Relaxed structures from a DFT study of these cases:
- a 2-atom Ni cluster on bare β-Mo2N(001)
- a single Ni adatom on bare β-Mo2N(001)
- a 3-atom Ni cluster on bare β-Mo2N(001)
- a 4-atom Ni cluster on bare β-Mo2N(001)
- a 5-atom Ni cluster on bare β-Mo2N(001)
- a 6-atom Ni cluster on bare β-Mo2N(001)

They can include metastable forms and reference structures, such as a clean host or a free molecule. Learned potentials proposed many of the starting structures, and made any amorphous part.

A slab (Mo64N32Ni), relaxed in PBEsol with the first 48 atoms held:
97
Lattice="12.0144 0 0 0 12.0144 0 0 0 24.9" pbc="T T F"
Mo 3.004 0 2
Mo 9.011 0 2
Mo 0 3.004 2
Mo 6.007 3.004 2
Mo 3.004 6.007 2
Mo 9.011 6.007 2
Mo 0 9.011 2
Mo 6.007 9.011 2
N 4.505 1.502 2.11
N 10.513 1.502 2.11
N 1.502 4.505 2.11
N 7.509 4.505 2.11
N 4.505 7.509 2.11
N 10.513 7.509 2.11
N 1.502 10.513 2.11
N 7.509 10.513 2.11
Mo 0 0 2.221
Mo 6.007 0 2.221
Mo 3.004 3.004 2.221
Mo 9.011 3.004 2.221
Mo 0 6.007 2.221
Mo 6.007 6.007 2.221
Mo 3.004 9.011 2.221
Mo 9.011 9.011 2.221
Mo 1.502 1.502 3.975
Mo 7.509 1.502 3.975
Mo 4.505 4.505 3.975
Mo 10.513 4.505 3.975
Mo 1.502 7.509 3.975
Mo 7.509 7.509 3.975
Mo 4.505 10.513 3.975
Mo 10.513 10.513 3.975
N 3.004 0 4.085
N 9.011 0 4.085
N 0 3.004 4.085
N 6.007 3.004 4.085
N 3.004 6.007 4.085
N 9.011 6.007 4.085
N 0 9.011 4.085
N 6.007 9.011 4.085
Mo 4.505 1.502 4.196
Mo 10.513 1.502 4.196
Mo 1.502 4.505 4.196
Mo 7.509 4.505 4.196
Mo 4.505 7.509 4.196
Mo 10.513 7.509 4.196
Mo 1.502 10.513 4.196
Mo 7.509 10.513 4.196
N 1.507 1.496 6.057
N 7.511 1.503 6.056
N 4.507 4.507 6.056
N 10.512 4.506 6.056
N 1.501 7.508 6.056
N 7.51 7.508 6.056
N 4.5 10.518 6.057
N 10.511 10.511 6.056
Mo 6.007 0.003 6.158
Mo 3.006 3.004 6.158
Mo 9.018 3.011 6.157
Mo 6.014 6.014 6.157
Mo 12.008 6 6.157
Mo 3 9.011 6.158
Mo 9.004 9.004 6.157
Mo 0 12.011 6.158
Mo 3.003 0 6.269
Mo 9.011 0 6.264
Mo 0.016 2.988 6.253
Mo 6.001 2.998 6.263
Mo 3.003 6.007 6.264
Mo 9.011 6.007 6.292
Mo 0.007 9.017 6.263
Mo 5.991 9.027 6.253
Mo 4.506 1.502 7.944
Mo 10.518 1.498 7.945
Mo 1.506 4.5 7.945
Mo 4.502 7.514 7.945
Mo 1.502 10.512 7.944
Mo 7.504 10.516 7.945
Mo 1.503 1.501 8.032
Mo 7.5 1.502 8.029
Mo 4.505 4.497 8.029
Mo 7.478 4.474 8.011
Mo 1.502 7.517 8.029
Mo 10.544 7.541 8.011
Mo 4.505 10.514 8.032
Mo 10.521 10.513 8.029
Mo 10.555 4.463 8.054
Mo 7.466 7.551 8.054
N 5.999 0.003 8.314
N 3.007 2.996 8.314
N 9.018 2.96 8.285
N 0.044 6 8.285
N 5.963 6.015 8.285
N 3.001 9.019 8.314
N 9.003 9.055 8.284
N 0.008 12.011 8.314
Ni 9.011 6.007 9.173

A slab (Mo64N32Ni), relaxed in PBEsol with the first 48 atoms held:
97
Lattice="12.0144 0 0 0 12.0144 0 0 0 24.9" pbc="T T F"
Mo 3.004 0 2
Mo 9.011 0 2
Mo 0 3.004 2
Mo 6.007 3.004 2
Mo 3.004 6.007 2
Mo 9.011 6.007 2
Mo 0 9.011 2
Mo 6.007 9.011 2
N 4.505 1.502 2.11
N 10.513 1.502 2.11
N 1.502 4.505 2.11
N 7.509 4.505 2.11
N 4.505 7.509 2.11
N 10.513 7.509 2.11
N 1.502 10.513 2.11
N 7.509 10.513 2.11
Mo 0 0 2.221
Mo 6.007 0 2.221
Mo 3.004 3.004 2.221
Mo 9.011 3.004 2.221
Mo 0 6.007 2.221
Mo 6.007 6.007 2.221
Mo 3.004 9.011 2.221
Mo 9.011 9.011 2.221
Mo 1.502 1.502 3.975
Mo 7.509 1.502 3.975
Mo 4.505 4.505 3.975
Mo 10.513 4.505 3.975
Mo 1.502 7.509 3.975
Mo 7.509 7.509 3.975
Mo 4.505 10.513 3.975
Mo 10.513 10.513 3.975
N 3.004 0 4.085
N 9.011 0 4.085
N 0 3.004 4.085
N 6.007 3.004 4.085
N 3.004 6.007 4.085
N 9.011 6.007 4.085
N 0 9.011 4.085
N 6.007 9.011 4.085
Mo 4.505 1.502 4.196
Mo 10.513 1.502 4.196
Mo 1.502 4.505 4.196
Mo 7.509 4.505 4.196
Mo 4.505 7.509 4.196
Mo 10.513 7.509 4.196
Mo 1.502 10.513 4.196
Mo 7.509 10.513 4.196
N 1.502 1.502 6.058
N 7.507 1.5 6.058
N 4.504 4.503 6.058
N 10.507 4.511 6.06
N 1.504 7.511 6.058
N 7.515 7.504 6.06
N 4.505 10.513 6.058
N 10.515 10.514 6.058
Mo 0.009 0.006 6.159
Mo 2.998 2.994 6.159
Mo 9.008 3.003 6.16
Mo 0 6.01 6.159
Mo 6.007 6.005 6.159
Mo 3.01 9.02 6.159
Mo 9.013 9.011 6.159
Mo 5.998 12.008 6.159
Mo 3.004 0 6.303
Mo 9.011 0 6.264
Mo 6.011 3.007 6.264
Mo 11.997 3.021 6.253
Mo 3.004 6.007 6.264
Mo 9.011 6.007 6.269
Mo 6.024 8.994 6.253
Mo 12.011 9.007 6.264
Mo 10.505 1.509 7.94
Mo 1.495 4.513 7.94
Mo 7.509 4.505 7.939
Mo 4.513 7.502 7.94
Mo 10.513 7.509 7.939
Mo 7.516 10.506 7.94
Mo 4.535 1.531 8.01
Mo 7.511 1.505 8.031
Mo 4.509 4.507 8.031
Mo 10.509 4.508 8.034
Mo 1.498 7.508 8.031
Mo 7.512 7.506 8.034
Mo 1.473 10.483 8.009
Mo 10.511 10.509 8.031
Mo 1.45 1.554 8.057
Mo 4.557 10.461 8.056
N 11.97 0.01 8.29
N 2.993 3.049 8.29
N 9.005 3.012 8.318
N 6.016 6.001 8.317
N 12.006 6.013 8.317
N 3.014 8.966 8.29
N 9.017 9.002 8.317
N 6.052 12.004 8.29
Ni 3.003 0 9.145

A slab (Mo64N32Ni), relaxed in PBEsol with the first 48 atoms held:
97
Lattice="12.0144 0 0 0 12.0144 0 0 0 24.9" pbc="T T F"
Mo 3.004 0 2
Mo 9.011 0 2
Mo 0 3.004 2
Mo 6.007 3.004 2
Mo 3.004 6.007 2
Mo 9.011 6.007 2
Mo 0 9.011 2
Mo 6.007 9.011 2
N 4.505 1.502 2.11
N 10.513 1.502 2.11
N 1.502 4.505 2.11
N 7.509 4.505 2.11
N 4.505 7.509 2.11
N 10.513 7.509 2.11
N 1.502 10.513 2.11
N 7.509 10.513 2.11
Mo 0 0 2.221
Mo 6.007 0 2.221
Mo 3.004 3.004 2.221
Mo 9.011 3.004 2.221
Mo 0 6.007 2.221
Mo 6.007 6.007 2.221
Mo 3.004 9.011 2.221
Mo 9.011 9.011 2.221
Mo 1.502 1.502 3.975
Mo 7.509 1.502 3.975
Mo 4.505 4.505 3.975
Mo 10.513 4.505 3.975
Mo 1.502 7.509 3.975
Mo 7.509 7.509 3.975
Mo 4.505 10.513 3.975
Mo 10.513 10.513 3.975
N 3.004 0 4.085
N 9.011 0 4.085
N 0 3.004 4.085
N 6.007 3.004 4.085
N 3.004 6.007 4.085
N 9.011 6.007 4.085
N 0 9.011 4.085
N 6.007 9.011 4.085
Mo 4.505 1.502 4.196
Mo 10.513 1.502 4.196
Mo 1.502 4.505 4.196
Mo 7.509 4.505 4.196
Mo 4.505 7.509 4.196
Mo 10.513 7.509 4.196
Mo 1.502 10.513 4.196
Mo 7.509 10.513 4.196
N 1.5 1.5 6.058
N 7.509 1.502 6.058
N 4.499 4.512 6.059
N 10.511 4.504 6.058
N 1.508 7.503 6.059
N 7.511 7.511 6.058
N 4.507 10.515 6.058
N 10.512 10.513 6.058
Mo 6.017 0.007 6.159
Mo 3.001 3.003 6.16
Mo 9.004 2.994 6.159
Mo -0.001 6.005 6.16
Mo 6.008 6.01 6.16
Mo 3.006 9.012 6.16
Mo 9.018 9.021 6.159
Mo 12.005 12.008 6.159
Mo 3.003 0 6.264
Mo 9.011 0 6.305
Mo 0.003 3.006 6.264
Mo 5.989 3.022 6.252
Mo 3.004 6.007 6.27
Mo 9.011 6.007 6.263
Mo 0.018 8.993 6.252
Mo 6.005 9.008 6.264
Mo 4.498 1.509 7.94
Mo 1.502 4.506 7.939
Mo 7.502 4.513 7.939
Mo 4.505 7.509 7.939
Mo 10.52 7.502 7.939
Mo 1.509 10.505 7.94
Mo 1.504 1.506 8.031
Mo 10.543 1.533 8.011
Mo 4.502 4.509 8.033
Mo 10.516 4.508 8.031
Mo 1.505 7.506 8.033
Mo 7.505 7.507 8.03
Mo 4.503 10.509 8.031
Mo 7.478 10.482 8.01
Mo 7.454 1.556 8.057
Mo 10.567 10.458 8.057
N 5.962 0.01 8.289
N 2.998 3.012 8.318
N 9.001 3.049 8.289
N 0.008 6.002 8.318
N 5.999 6.013 8.318
N 3.009 9.003 8.318
N 9.021 8.965 8.288
N 0.045 12.004 8.288
Ni 9.01 0 9.13

A slab (Mo64N32Ni, net moment 0.2 μB), relaxed in r2SCAN+rVV10 with the first 48 atoms held:
97
Lattice="12.0144 0 0 0 12.0144 0 0 0 24.9" pbc="T T F"
Mo 3.004 0 2
Mo 9.011 0 2
Mo 0 3.004 2
Mo 6.007 3.004 2
Mo 3.004 6.007 2
Mo 9.011 6.007 2
Mo 0 9.011 2
Mo 6.007 9.011 2
N 4.505 1.502 2.11
N 10.513 1.502 2.11
N 1.502 4.505 2.11
N 7.509 4.505 2.11
N 4.505 7.509 2.11
N 10.513 7.509 2.11
N 1.502 10.513 2.11
N 7.509 10.513 2.11
Mo 0 0 2.221
Mo 6.007 0 2.221
Mo 3.004 3.004 2.221
Mo 9.011 3.004 2.221
Mo 0 6.007 2.221
Mo 6.007 6.007 2.221
Mo 3.004 9.011 2.221
Mo 9.011 9.011 2.221
Mo 1.502 1.502 3.975
Mo 7.509 1.502 3.975
Mo 4.505 4.505 3.975
Mo 10.513 4.505 3.975
Mo 1.502 7.509 3.975
Mo 7.509 7.509 3.975
Mo 4.505 10.513 3.975
Mo 10.513 10.513 3.975
N 3.004 0 4.085
N 9.011 0 4.085
N 0 3.004 4.085
N 6.007 3.004 4.085
N 3.004 6.007 4.085
N 9.011 6.007 4.085
N 0 9.011 4.085
N 6.007 9.011 4.085
Mo 4.505 1.502 4.196
Mo 10.513 1.502 4.196
Mo 1.502 4.505 4.196
Mo 7.509 4.505 4.196
Mo 4.505 7.509 4.196
Mo 10.513 7.509 4.196
Mo 1.502 10.513 4.196
Mo 7.509 10.513 4.196
N 1.497 1.497 6.072
N 7.509 1.497 6.073
N 4.497 4.509 6.074
N 10.508 4.5 6.072
N 1.506 7.5 6.074
N 7.51 7.51 6.071
N 4.506 10.513 6.072
N 10.508 10.512 6.073
Mo 6.018 0.01 6.175
Mo 2.999 3.002 6.178
Mo 9.001 2.992 6.174
Mo -0.001 6.002 6.178
Mo 6.008 6.011 6.178
Mo 3.008 9.011 6.178
Mo 9.021 9.021 6.175
Mo 12.003 12.004 6.174
Mo 9.011 0 6.342
Mo 0.003 3.006 6.294
Mo 5.988 3.02 6.283
Mo 3.001 6.005 6.302
Mo 9.009 6.005 6.293
Mo 0.017 8.991 6.283
Mo 6.002 9.005 6.293
Mo 3.002 12.013 6.293
Mo 4.497 1.507 7.959
Mo 10.541 1.53 8.035
Mo 1.501 4.504 7.961
Mo 7.501 4.511 7.959
Mo 4.504 7.507 7.96
Mo 10.518 7.5 7.959
Mo 1.508 10.504 7.959
Mo 7.479 10.482 8.034
Mo 1.506 1.509 8.06
Mo 7.453 1.556 8.09
Mo 4.504 4.504 8.063
Mo 10.52 4.509 8.06
Mo 1.501 7.508 8.063
Mo 7.5 7.504 8.06
Mo 4.501 10.503 8.06
Mo 10.567 10.457 8.09
N 5.957 0.008 8.323
N 9.001 3.052 8.322
N 9.019 8.96 8.323
N 0.049 12.004 8.322
N 2.998 3.013 8.363
N 0.009 6.001 8.363
N 5.996 6.011 8.363
N 3.008 8.999 8.363
Ni 9.011 0 9.171

A slab (Mo64N32Ni), relaxed in RPBE with the first 48 atoms held:
97
Lattice="12.0144 0 0 0 12.0144 0 0 0 24.9" pbc="T T F"
Mo 3.004 0 2
Mo 9.011 0 2
Mo 0 3.004 2
Mo 6.007 3.004 2
Mo 3.004 6.007 2
Mo 9.011 6.007 2
Mo 0 9.011 2
Mo 6.007 9.011 2
N 4.505 1.502 2.11
N 10.513 1.502 2.11
N 1.502 4.505 2.11
N 7.509 4.505 2.11
N 4.505 7.509 2.11
N 10.513 7.509 2.11
N 1.502 10.513 2.11
N 7.509 10.513 2.11
Mo 0 0 2.221
Mo 6.007 0 2.221
Mo 3.004 3.004 2.221
Mo 9.011 3.004 2.221
Mo 0 6.007 2.221
Mo 6.007 6.007 2.221
Mo 3.004 9.011 2.221
Mo 9.011 9.011 2.221
Mo 1.502 1.502 3.975
Mo 7.509 1.502 3.975
Mo 4.505 4.505 3.975
Mo 10.513 4.505 3.975
Mo 1.502 7.509 3.975
Mo 7.509 7.509 3.975
Mo 4.505 10.513 3.975
Mo 10.513 10.513 3.975
N 3.004 0 4.085
N 9.011 0 4.085
N 0 3.004 4.085
N 6.007 3.004 4.085
N 3.004 6.007 4.085
N 9.011 6.007 4.085
N 0 9.011 4.085
N 6.007 9.011 4.085
Mo 4.505 1.502 4.196
Mo 10.513 1.502 4.196
Mo 1.502 4.505 4.196
Mo 7.509 4.505 4.196
Mo 4.505 7.509 4.196
Mo 10.513 7.509 4.196
Mo 1.502 10.513 4.196
Mo 7.509 10.513 4.196
N 1.502 1.501 6.126
N 7.51 1.501 6.138
N 4.501 4.51 6.129
N 10.512 4.506 6.126
N 1.506 7.505 6.129
N 7.51 7.509 6.126
N 4.505 10.514 6.126
N 10.511 10.514 6.138
Mo 6.014 0.004 6.251
Mo 9.011 0 6.348
Mo 0.012 3.016 6.344
Mo 3.002 3.004 6.252
Mo 5.997 3.014 6.346
Mo 9.007 2.997 6.252
Mo 0 6.005 6.252
Mo 6.007 6.009 6.252
Mo 0.011 9 6.346
Mo 3.006 9.01 6.252
Mo 5.995 8.999 6.344
Mo 9.015 9.017 6.251
Mo 12.008 12.011 6.252
Mo 3.004 0 6.357
Mo 3.004 6.007 6.356
Mo 9.011 6.007 6.357
Mo 1.495 1.515 8.137
Mo 4.507 1.508 8.061
Mo 10.504 1.493 8.126
Mo 1.499 4.503 8.062
Mo 4.507 4.504 8.14
Mo 7.503 4.504 8.061
Mo 10.526 4.499 8.137
Mo 1.5 7.511 8.14
Mo 4.508 7.512 8.062
Mo 7.496 7.516 8.137
Mo 10.519 7.511 8.061
Mo 1.5 10.506 8.061
Mo 4.512 10.499 8.137
Mo 7.518 10.521 8.126
Mo 7.519 1.492 8.174
Mo 10.503 10.523 8.174
N 5.966 0.006 8.443
N 9.005 3.045 8.443
N 9.017 8.969 8.443
N 0.042 12.008 8.443
N 2.999 3.01 8.476
N 0.007 6.003 8.476
N 6 6.011 8.476
N 3.008 9.004 8.476
Ni 9.011 0 9.627

A slab (Mo64N32Ni2), relaxed in PBEsol with the first 48 atoms held:
98
Lattice="12.0144 0 0 0 12.0144 0 0 0 24.9" pbc="T T F"
Mo 3.004 0 2
Mo 9.011 0 2
Mo 0 3.004 2
Mo 6.007 3.004 2
Mo 3.004 6.007 2
Mo 9.011 6.007 2
Mo 0 9.011 2
Mo 6.007 9.011 2
N 4.505 1.502 2.11
N 10.513 1.502 2.11
N 1.502 4.505 2.11
N 7.509 4.505 2.11
N 4.505 7.509 2.11
N 10.513 7.509 2.11
N 1.502 10.513 2.11
N 7.509 10.513 2.11
Mo 0 0 2.221
Mo 6.007 0 2.221
Mo 3.004 3.004 2.221
Mo 9.011 3.004 2.221
Mo 0 6.007 2.221
Mo 6.007 6.007 2.221
Mo 3.004 9.011 2.221
Mo 9.011 9.011 2.221
Mo 1.502 1.502 3.975
Mo 7.509 1.502 3.975
Mo 4.505 4.505 3.975
Mo 10.513 4.505 3.975
Mo 1.502 7.509 3.975
Mo 7.509 7.509 3.975
Mo 4.505 10.513 3.975
Mo 10.513 10.513 3.975
N 3.004 0 4.085
N 9.011 0 4.085
N 0 3.004 4.085
N 6.007 3.004 4.085
N 3.004 6.007 4.085
N 9.011 6.007 4.085
N 0 9.011 4.085
N 6.007 9.011 4.085
Mo 4.505 1.502 4.196
Mo 10.513 1.502 4.196
Mo 1.502 4.505 4.196
Mo 7.509 4.505 4.196
Mo 4.505 7.509 4.196
Mo 10.513 7.509 4.196
Mo 1.502 10.513 4.196
Mo 7.509 10.513 4.196
N 1.497 7.508 6.05
N 1.499 1.509 6.058
N 7.506 1.498 6.054
N 4.506 4.514 6.061
N 10.517 4.494 6.057
N 7.503 7.506 6.086
Mo 2.986 9.045 6.131
N 4.505 10.511 6.053
N 10.511 10.513 6.058
Mo 0.004 0.003 6.151
Mo 3.004 3.01 6.158
Mo 9.028 2.985 6.153
Mo 0.001 6.003 6.153
Mo 5.988 6.032 6.189
Mo 9.004 9.021 6.153
Mo 5.999 12.013 6.154
Mo 2.987 0.013 6.25
Mo 9.026 0.01 6.259
Mo 6.002 2.994 6.257
Mo 12.013 2.996 6.269
Mo 2.987 5.983 6.257
Mo 9.022 5.984 6.255
Mo 0.009 9.017 6.255
Mo 6.015 9.01 6.308
Mo 4.5 1.5 7.943
Mo 10.521 1.487 7.946
Mo 1.498 4.499 7.943
Mo 7.543 4.454 7.947
Mo 10.534 7.496 7.934
Mo 1.494 10.51 7.945
Mo 1.497 1.488 8.032
Mo 7.519 1.511 8.027
Mo 4.459 4.45 8.041
Mo 10.516 4.506 8.032
Mo 1.513 7.488 8.021
Mo 4.396 7.502 8.027
Mo 10.536 10.517 8.029
Mo 7.534 10.56 8.01
Mo 7.704 7.548 8.092
Mo 4.481 10.557 8.051
N 0.007 0 8.319
N 6.004 0.048 8.286
N 2.964 2.972 8.325
N 9.06 2.967 8.321
N 6.045 5.787 8.267
N 0.008 5.999 8.31
N 2.955 9.03 8.271
N 9.1 9.043 8.314
Ni 6.019 8.986 9.159
Ni 5.995 6.751 9.78

A slab (Mo64N32Ni2), relaxed in PBEsol with the first 48 atoms held:
98
Lattice="12.0144 0 0 0 12.0144 0 0 0 24.9" pbc="T T F"
Mo 3.004 0 2
Mo 9.011 0 2
Mo 0 3.004 2
Mo 6.007 3.004 2
Mo 3.004 6.007 2
Mo 9.011 6.007 2
Mo 0 9.011 2
Mo 6.007 9.011 2
N 4.505 1.502 2.11
N 10.513 1.502 2.11
N 1.502 4.505 2.11
N 7.509 4.505 2.11
N 4.505 7.509 2.11
N 10.513 7.509 2.11
N 1.502 10.513 2.11
N 7.509 10.513 2.11
Mo 0 0 2.221
Mo 6.007 0 2.221
Mo 3.004 3.004 2.221
Mo 9.011 3.004 2.221
Mo 0 6.007 2.221
Mo 6.007 6.007 2.221
Mo 3.004 9.011 2.221
Mo 9.011 9.011 2.221
Mo 1.502 1.502 3.975
Mo 7.509 1.502 3.975
Mo 4.505 4.505 3.975
Mo 10.513 4.505 3.975
Mo 1.502 7.509 3.975
Mo 7.509 7.509 3.975
Mo 4.505 10.513 3.975
Mo 10.513 10.513 3.975
N 3.004 0 4.085
N 9.011 0 4.085
N 0 3.004 4.085
N 6.007 3.004 4.085
N 3.004 6.007 4.085
N 9.011 6.007 4.085
N 0 9.011 4.085
N 6.007 9.011 4.085
Mo 4.505 1.502 4.196
Mo 10.513 1.502 4.196
Mo 1.502 4.505 4.196
Mo 7.509 4.505 4.196
Mo 4.505 7.509 4.196
Mo 10.513 7.509 4.196
Mo 1.502 10.513 4.196
Mo 7.509 10.513 4.196
N 4.505 10.521 6.049
N 1.502 1.506 6.06
N 7.523 1.496 6.058
N 4.509 4.515 6.091
N 10.52 4.51 6.056
N 1.502 7.513 6.052
N 7.498 7.509 6.067
Mo 2.966 9.033 6.12
N 10.504 10.514 6.059
Mo 6.011 0 6.155
Mo 2.996 3.022 6.161
Mo 9.034 2.983 6.151
Mo 0.004 6.015 6.158
Mo 5.979 6.029 6.193
Mo 9.001 9.007 6.162
Mo -0.001 12.01 6.151
Mo 6.04 2.993 6.253
Mo 12.013 2.992 6.261
Mo 3.001 6.002 6.312
Mo 9.022 6.011 6.258
Mo 6.027 9.026 6.258
Mo 11.999 9.03 6.251
Mo 2.996 12.008 6.253
Mo 9.018 12.011 6.269
Mo 4.52 1.486 7.929
Mo 10.528 1.489 7.939
Mo 7.579 4.452 7.937
Mo 10.506 7.517 7.937
Mo 1.501 10.522 7.938
Mo 7.517 10.511 7.939
Mo 1.502 1.478 8.031
Mo 7.51 1.493 8.032
Mo 1.466 4.484 8.008
Mo 10.51 4.499 8.028
Mo 1.438 7.525 8.049
Mo 7.558 7.542 8.047
Mo 4.488 7.646 8.024
Mo 4.526 10.518 8.019
Mo 10.524 10.519 8.032
Mo 4.484 4.304 8.093
N 2.973 2.917 8.324
N 9.06 2.945 8.324
N 6.242 5.918 8.264
N 11.965 6.011 8.297
N 9.037 9.046 8.33
N 2.975 9.069 8.261
N 0 12.008 8.322
N 6.017 12.008 8.314
Ni 3.05 6.005 9.137
Ni 5.287 6.142 9.755

A slab (Mo64N32Ni2, net moment 0.2 μB), relaxed in r2SCAN+rVV10 with the first 48 atoms held:
98
Lattice="12.0144 0 0 0 12.0144 0 0 0 24.9" pbc="T T F"
Mo 3.004 0 2
Mo 9.011 0 2
Mo 0 3.004 2
Mo 6.007 3.004 2
Mo 3.004 6.007 2
Mo 9.011 6.007 2
Mo 0 9.011 2
Mo 6.007 9.011 2
N 4.505 1.502 2.11
N 10.513 1.502 2.11
N 1.502 4.505 2.11
N 7.509 4.505 2.11
N 4.505 7.509 2.11
N 10.513 7.509 2.11
N 1.502 10.513 2.11
N 7.509 10.513 2.11
Mo 0 0 2.221
Mo 6.007 0 2.221
Mo 3.004 3.004 2.221
Mo 9.011 3.004 2.221
Mo 0 6.007 2.221
Mo 6.007 6.007 2.221
Mo 3.004 9.011 2.221
Mo 9.011 9.011 2.221
Mo 1.502 1.502 3.975
Mo 7.509 1.502 3.975
Mo 4.505 4.505 3.975
Mo 10.513 4.505 3.975
Mo 1.502 7.509 3.975
Mo 7.509 7.509 3.975
Mo 4.505 10.513 3.975
Mo 10.513 10.513 3.975
N 3.004 0 4.085
N 9.011 0 4.085
N 0 3.004 4.085
N 6.007 3.004 4.085
N 3.004 6.007 4.085
N 9.011 6.007 4.085
N 0 9.011 4.085
N 6.007 9.011 4.085
Mo 4.505 1.502 4.196
Mo 10.513 1.502 4.196
Mo 1.502 4.505 4.196
Mo 7.509 4.505 4.196
Mo 4.505 7.509 4.196
Mo 10.513 7.509 4.196
Mo 1.502 10.513 4.196
Mo 7.509 10.513 4.196
N 1.505 1.506 6.077
N 7.523 1.494 6.073
N 4.509 4.517 6.108
N 10.523 4.51 6.072
N 1.503 7.512 6.066
N 7.497 7.505 6.08
Mo 2.963 9.034 6.123
N 4.505 10.519 6.061
N 10.501 10.512 6.075
Mo 3 3.027 6.183
Mo 9.038 2.981 6.169
Mo 0.006 6.019 6.179
Mo 5.973 6.034 6.197
Mo 8.998 9.004 6.179
Mo -0.001 12.011 6.171
Mo 6.011 12.011 6.174
Mo 6.038 2.992 6.284
Mo 12.008 2.986 6.293
Mo 9.024 6.012 6.288
Mo 6.033 9.031 6.286
Mo 12 9.032 6.282
Mo 2.992 12.003 6.283
Mo 9.019 12.012 6.302
Mo 2.997 6.001 6.35
Mo 4.52 1.488 7.949
Mo 10.528 1.49 7.96
Mo 1.466 4.483 8.034
Mo 7.575 4.456 7.955
Mo 10.503 7.512 7.957
Mo 4.491 7.644 8.048
Mo 1.506 10.517 7.957
Mo 4.535 10.518 8.046
Mo 7.518 10.512 7.959
Mo 1.495 1.469 8.062
Mo 7.501 1.5 8.062
Mo 4.478 4.285 8.126
Mo 10.5 4.495 8.058
Mo 1.432 7.506 8.081
Mo 7.556 7.549 8.076
Mo 10.528 10.515 8.062
N 6.228 5.915 8.28
N 11.957 6.003 8.341
N 2.975 9.065 8.281
N 2.959 2.906 8.371
N 9.055 2.942 8.371
N 9.039 9.047 8.377
N 6.016 12.008 8.361
N 12.011 12.003 8.371
Ni 3.067 6.006 9.172
Ni 5.303 6.156 9.788

A slab (Mo64N32Ni2), relaxed in RPBE with the first 48 atoms held:
98
Lattice="12.0144 0 0 0 12.0144 0 0 0 24.9" pbc="T T F"
Mo 3.004 0 2
Mo 9.011 0 2
Mo 0 3.004 2
Mo 6.007 3.004 2
Mo 3.004 6.007 2
Mo 9.011 6.007 2
Mo 0 9.011 2
Mo 6.007 9.011 2
N 4.505 1.502 2.11
N 10.513 1.502 2.11
N 1.502 4.505 2.11
N 7.509 4.505 2.11
N 4.505 7.509 2.11
N 10.513 7.509 2.11
N 1.502 10.513 2.11
N 7.509 10.513 2.11
Mo 0 0 2.221
Mo 6.007 0 2.221
Mo 3.004 3.004 2.221
Mo 9.011 3.004 2.221
Mo 0 6.007 2.221
Mo 6.007 6.007 2.221
Mo 3.004 9.011 2.221
Mo 9.011 9.011 2.221
Mo 1.502 1.502 3.975
Mo 7.509 1.502 3.975
Mo 4.505 4.505 3.975
Mo 10.513 4.505 3.975
Mo 1.502 7.509 3.975
Mo 7.509 7.509 3.975
Mo 4.505 10.513 3.975
Mo 10.513 10.513 3.975
N 3.004 0 4.085
N 9.011 0 4.085
N 0 3.004 4.085
N 6.007 3.004 4.085
N 3.004 6.007 4.085
N 9.011 6.007 4.085
N 0 9.011 4.085
N 6.007 9.011 4.085
Mo 4.505 1.502 4.196
Mo 10.513 1.502 4.196
Mo 1.502 4.505 4.196
Mo 7.509 4.505 4.196
Mo 4.505 7.509 4.196
Mo 10.513 7.509 4.196
Mo 1.502 10.513 4.196
Mo 7.509 10.513 4.196
N 1.505 1.503 6.131
N 7.517 1.498 6.126
N 10.517 4.506 6.122
N 1.504 7.507 6.126
N 7.501 7.507 6.134
N 4.505 10.518 6.116
N 10.505 10.513 6.128
Mo 6.008 0.003 6.247
Mo 9.028 2.989 6.24
N 4.51 4.514 6.16
Mo 0.005 6.011 6.245
Mo 2.973 9.029 6.213
Mo -0.001 12.01 6.246
Mo 3.002 0.001 6.348
Mo 3.011 3.017 6.258
Mo 12.01 2.99 6.341
Mo 5.981 6.029 6.274
Mo 9.013 6.004 6.349
Mo 6.024 9.025 6.341
Mo 8.999 9.006 6.252
Mo 12 9.023 6.34
Mo 6.026 2.997 6.351
Mo 2.999 5.997 6.363
Mo 9.012 12.009 6.355
Mo 1.494 1.494 8.139
Mo 4.518 1.508 8.056
Mo 7.511 1.494 8.137
Mo 10.527 1.494 8.059
Mo 1.493 4.512 8.12
Mo 7.555 4.465 8.06
Mo 10.516 4.491 8.131
Mo 10.512 7.515 8.054
Mo 4.484 7.564 8.149
Mo 1.501 10.517 8.058
Mo 4.527 10.502 8.125
Mo 7.512 10.51 8.06
Mo 10.525 10.515 8.139
Mo 4.447 4.427 8.209
Mo 1.493 7.5 8.159
Mo 7.54 7.544 8.155
N 6.18 5.929 8.431
N 11.968 6.015 8.443
N 2.986 9.058 8.417
N -0.001 -0.001 8.481
N 2.978 2.938 8.477
N 9.048 2.958 8.48
N 9.031 9.039 8.485
N 6.011 12.009 8.468
Ni 3.012 6.012 9.583
Ni 5.342 6.242 10.044
